Relaxed point defects in Zn3HgSe3S (Cm)

Each is one defect in a periodic cell, named by the atoms that it adds and removes. Nearby atoms may have rearranged, and its site needn't be the most stable one. Unless it was free, the lattice is the bulk crystal's, which may come from another functional.

One interstitial H atom (HHg6S6Se18Zn18, charge +1), loosely relaxed in r2SCAN+rVV10:
49
Lattice="8.0607 -4.0273 -5.6553 4.0492 -8.0545 5.6807 -8.0858 -4.0273 -5.6892" pbc="T T T"
S -0.384 -8.028 -10.185
H 0.779 -7.973 -9.456
Hg 2.587 -8.044 -8.076
Se 1.999 -10.27 -6.971
Se -2.036 -6.129 -7.024
Se 2.002 -5.815 -6.969
Zn 3.964 -14.021 -5.762
Zn -4.068 -6.137 -5.672
Zn -0.059 -10.094 -5.631
Zn 4.036 -10.016 -5.59
Zn 4.026 -6.06 -5.588
Zn -0.048 -5.979 -5.619
S -0.165 -12.054 -4.364
S -4.165 -8.05 -4.365
Se -3.863 -4.013 -4.42
S -0.118 -4.012 -4.365
Se 4.134 -12.083 -4.304
Se 0.113 -8.04 -4.334
S 3.886 -8.036 -4.346
Se 8.167 -8.045 -4.34
Se 4.124 -3.974 -4.335
Hg 1.898 -12.032 -2.866
Zn 6.123 -12.043 -2.912
Hg -2.083 -8.028 -2.857
Zn 2.077 -8.037 -2.892
Hg 5.971 -8.037 -2.854
Zn -1.914 -4.027 -2.928
Hg 1.932 -4.015 -2.84
Zn 5.99 -3.996 -2.812
Se -2.039 -10.196 -1.364
Se 6.025 -10.188 -1.352
Se 10.026 -9.902 -1.378
Se -2.034 -5.88 -1.354
Se -2.062 -2.142 -1.385
Se 2.02 -1.847 -1.351
Se 1.993 -9.908 -1.342
Se 2.01 -6.163 -1.348
Se 6.042 -5.896 -1.336
Zn -0.025 -2.03 -0.068
Zn 4.005 -10.124 0.018
Zn 8.022 -9.958 0.023
Zn -0.039 -9.94 0.009
Zn -0.017 -6.095 0.004
Zn 4.014 -5.965 0.029
S -0.133 -8.027 1.314
Se 4.154 -8.047 1.316
Zn 2.085 -4.016 2.714
Hg 1.972 -8.043 2.786
Zn 6.1 -8.036 2.762

One interstitial H atom (HHg6S6Se18Zn18, charge -1), loosely relaxed in r2SCAN+rVV10:
49
Lattice="8.0607 -4.0273 -5.6553 4.0492 -8.0545 5.6807 -8.0858 -4.0273 -5.6892" pbc="T T T"
S -0.115 -8.05 -9.976
Zn -1.956 -8.115 -8.533
Hg 1.983 -8.177 -8.444
Se 1.985 -10.394 -7.125
Se -1.988 -6.118 -7.11
Se 2.034 -5.904 -7.073
Zn -0.044 -10.147 -5.784
Zn 3.942 -9.999 -5.725
Zn 4.018 -6.113 -5.66
Zn -3.976 -5.974 -5.706
Zn 0.001 -5.968 -5.699
Zn 4.038 -14.164 -5.587
S -0.136 -12.053 -4.369
Se 4.198 -12.044 -4.36
Se 0.16 -8.072 -4.436
S 3.92 -8.071 -4.385
Se 8.098 -7.979 -4.352
S -3.994 -7.845 -4.39
S -0.125 -4.037 -4.391
Se -3.922 -3.933 -4.364
Se 4.179 -4.036 -4.342
Zn 2.095 -8.041 -2.966
Zn -1.94 -12.066 -2.907
Zn 6.165 -12.057 -2.925
Hg 1.981 -12.021 -2.94
Hg -1.962 -8.009 -2.879
Zn -1.947 -4.01 -2.948
Hg 1.978 -3.965 -2.908
Hg 5.965 -7.925 -2.783
Se 1.94 -6.143 -1.47
Se -2.022 -10.172 -1.369
Se 6.082 -10.186 -1.372
Se 2.035 -9.898 -1.381
Se -2.041 -5.867 -1.381
Se -2.009 -2.155 -1.363
Se 2.052 -1.852 -1.345
Se 10.106 -9.958 -1.232
Se 5.896 -5.872 -1.225
Zn 4.054 -10.154 -0.012
Zn 0 -9.933 -0.002
Zn -0.017 -6.028 0
Zn 0.002 -1.889 0.014
Zn 8.058 -9.994 0.071
Zn 3.565 -5.929 0.361
Se 4.208 -8.134 1.338
S -0.092 -8 1.288
H 2.248 -5.9 1.472
Zn 2.144 -4.444 2.446
Hg 1.995 -8.052 2.831

One interstitial H atom (HHg6S6Se18Zn18, atomic moments summing to 0.6 μB), loosely relaxed in r2SCAN+rVV10:
49
Lattice="8.0607 -4.0273 -5.6553 4.0492 -8.0545 5.6807 -8.0858 -4.0273 -5.6892" pbc="T T T"
S -0.527 -8.04 -10.304
H 0.717 -8.061 -9.577
Hg 2.181 -8.061 -8.387
Se -2.012 -6.149 -7.03
Se 2.048 -10.267 -6.894
Se 2.038 -5.83 -6.931
Zn 3.944 -14.042 -5.738
Zn -4.046 -6.102 -5.664
Zn -0.006 -10.103 -5.609
Zn 4.062 -10.002 -5.566
Zn 4.029 -6.067 -5.585
Zn -0.01 -5.951 -5.634
Se -3.806 -4.014 -4.43
S -0.154 -12.062 -4.33
Se 4.169 -12.095 -4.286
S -4.165 -8.029 -4.349
Se 0.119 -8.021 -4.321
S 3.923 -8.025 -4.318
Se 8.172 -8.007 -4.334
S -0.118 -4.007 -4.35
Se 4.122 -3.973 -4.317
Zn -1.977 -12.082 -2.895
Zn 6.148 -12.085 -2.86
Hg 1.939 -12.047 -2.858
Zn -6.004 -7.976 -2.937
Zn 2.094 -8.005 -2.893
Zn -1.932 -4.058 -2.932
Hg 1.942 -4.003 -2.867
Hg -2.075 -8.042 -2.848
Hg 6 -8.023 -2.819
Zn 6.032 -4.002 -2.836
Se 2.016 -9.89 -1.363
Se 10.019 -9.882 -1.4
Se -2.097 -2.174 -1.424
Se -2.043 -10.201 -1.343
Se 6.032 -10.18 -1.338
Se 2.02 -6.139 -1.33
Se -2.009 -5.893 -1.337
Se 6.074 -5.875 -1.312
Se 2.012 -1.861 -1.328
Zn -0.08 -2.017 -0.105
Zn 4.009 -10.122 0.031
Zn -0.009 -9.971 0.013
Zn 8.034 -9.957 0.038
Zn -0.001 -6.083 0.039
Zn 4.028 -5.946 0.044
S -0.128 -8.039 1.315
Se 4.162 -8.039 1.334
Hg 1.967 -8.042 2.805
